Relaxed structures from a DFT study of S on N's site next to interstitial F in GaN (P63mc)

They can include metastable forms, forms that only their symmetry keeps from distorting, and reference structures, such as a clean host or a free molecule. Many lattices were held, and may come from another functional. Learned potentials proposed many of the starting structures, and made any amorphous part.

A supercell with the defect (1 F, 78 Ga, 77 N and 1 S atoms), relaxed in r2SCAN:
157
Lattice="11.1438 -2.7574 5.1846 -1.592 -8.2721 10.3692 6.3679 -5.5148 -10.3692" pbc="T T T"
N 7.96 -6.431 -8.413
Ga 6.359 -7.355 -7.798
N 9.583 -7.365 -5.851
N 6.362 -7.349 -5.858
N 4.763 -4.603 -5.857
N 12.736 -7.348 -5.812
Ga 7.976 -6.464 -5.261
Ga 6.375 -9.166 -5.178
Ga 4.759 -6.444 -5.218
Ga 11.144 -6.431 -5.178
N 4.704 -6.474 -3.303
N 8.018 -6.505 -3.347
N 6.332 -3.592 -3.349
N 6.368 -9.191 -3.232
N 9.562 -9.207 -3.232
N 12.734 -9.188 -3.242
N 15.91 -9.197 -3.247
N 11.155 -6.428 -3.224
N 3.175 -3.674 -3.234
Ga 7.918 -4.619 -2.89
Ga 4.778 -10.098 -2.59
Ga 7.956 -10.103 -2.592
Ga 11.152 -10.117 -2.599
Ga 14.319 -10.115 -2.607
Ga 9.565 -7.366 -2.615
Ga 12.74 -7.353 -2.59
Ga 15.909 -7.36 -2.613
Ga 6.355 -7.329 -2.6
Ga 4.784 -4.615 -2.601
F 6.381 -5.502 -1.828
N 14.31 -10.119 -0.667
N 3.179 -7.352 -0.651
N 6.361 -12.864 -0.635
N 4.751 -10.143 -0.64
N 7.966 -10.13 -0.637
N 11.16 -10.13 -0.647
N 6.333 -7.494 -0.586
N 9.579 -7.399 -0.646
N 12.735 -7.353 -0.638
N 4.632 -4.553 -0.585
N 11.24 -4.587 -0.632
S 8.098 -4.52 -0.571
N 3.167 -1.822 -0.633
Ga 4.764 -11.962 0.009
Ga 7.96 -11.956 0
Ga 11.155 -11.96 -0.003
Ga 14.325 -11.944 -0.003
Ga 6.346 -9.281 0.028
Ga 9.575 -9.238 -0.003
Ga 12.738 -9.193 -0.004
Ga 4.776 -6.434 -0.003
Ga 11.149 -6.433 0.008
Ga 14.334 -6.44 0
Ga 3.088 -3.655 0.029
Ga 1.585 -0.907 0.009
Ga 7.942 -6.697 0.078
Ga 6.133 -3.567 0.079
N 9.555 -14.705 1.943
N 11.144 -11.954 1.948
N 14.317 -11.966 1.949
N 3.181 -9.186 1.941
N 12.714 -9.194 1.947
N 4.772 -11.951 1.957
N 7.963 -11.952 1.952
N 6.369 -9.214 1.972
N 9.552 -9.198 1.95
N 7.958 -6.466 1.995
N 1.592 -6.429 1.952
N 4.775 -6.436 1.96
N 11.137 -6.43 1.959
N 3.158 -3.674 1.975
N 6.34 -3.665 1.996
N 9.607 -3.647 2.045
Ga 6.369 -12.865 2.585
Ga 9.556 -12.87 2.585
Ga 12.731 -12.872 2.592
Ga 4.766 -10.106 2.582
Ga 7.964 -10.115 2.595
Ga 11.14 -10.117 2.594
Ga 14.306 -10.12 2.573
Ga 3.18 -7.352 2.59
Ga 6.347 -7.374 2.611
Ga 9.565 -7.369 2.615
Ga 12.736 -7.359 2.588
Ga 1.577 -4.596 2.607
Ga 4.748 -4.605 2.612
Ga 7.966 -4.595 2.569
Ga 11.183 -4.608 2.637
Ga 3.189 -1.838 2.582
Ga 6.363 -1.823 2.616
N 6.373 -12.862 4.536
N 9.564 -12.873 4.534
N 12.732 -12.868 4.543
N 1.636 -10.116 4.539
N 4.784 -10.081 4.517
N 7.969 -10.102 4.541
N 11.142 -10.114 4.546
N 12.689 -7.358 4.54
N 3.186 -7.346 4.544
N 7.954 -4.6 4.526
N 14.316 -15.624 4.571
N 6.361 -7.359 4.556
N 9.541 -7.359 4.556
N 1.591 -4.587 4.554
N 4.774 -4.603 4.556
N 11.147 -4.602 4.573
Ga 4.749 -11.922 5.107
Ga 7.982 -11.94 5.148
Ga 12.728 -14.698 5.195
Ga 11.147 -11.949 5.186
Ga 14.324 -11.945 5.175
Ga 3.205 -9.182 5.186
Ga 6.376 -9.196 5.187
Ga 9.556 -9.194 5.194
Ga 12.735 -9.192 5.181
Ga 1.605 -6.421 5.191
Ga 4.777 -6.438 5.191
Ga 7.949 -6.435 5.177
Ga 11.121 -6.443 5.195
Ga 3.188 -3.677 5.185
Ga 6.366 -3.678 5.176
Ga 9.54 -3.684 5.175
N 12.731 -14.701 7.138
N 7.983 -11.939 7.096
N 11.149 -11.945 7.139
N 3.181 -9.174 7.137
N 6.383 -9.19 7.143
N 9.558 -9.19 7.144
N 1.593 -6.427 7.14
N 4.782 -6.441 7.141
N 7.957 -6.436 7.128
N 11.137 -6.438 7.138
Ga 9.555 -12.861 7.776
Ga 12.743 -12.865 7.773
Ga 1.606 -10.116 7.783
Ga 4.777 -10.095 7.753
Ga 7.969 -10.116 7.777
Ga 11.15 -10.108 7.778
Ga 6.374 -7.356 7.778
Ga 0.007 -7.347 7.782
Ga 3.183 -7.342 7.775
Ga 9.547 -7.347 7.774
N 4.754 -10.072 9.721
N 11.162 -10.1 9.736
N 8.017 -10.04 9.738
N 6.374 -7.365 9.73
N 3.183 -7.339 9.726
N 9.565 -7.315 9.724
Ga 11.23 -11.94 10.377
Ga 3.162 -9.159 10.362
Ga 6.375 -9.196 10.377
Ga 9.6 -9.124 10.376
Ga 8.283 -11.768 10.522
N 11.16 -11.945 12.33
N 6.369 -9.202 12.329
N 9.561 -9.182 12.327
Ga 7.97 -10.074 13.005
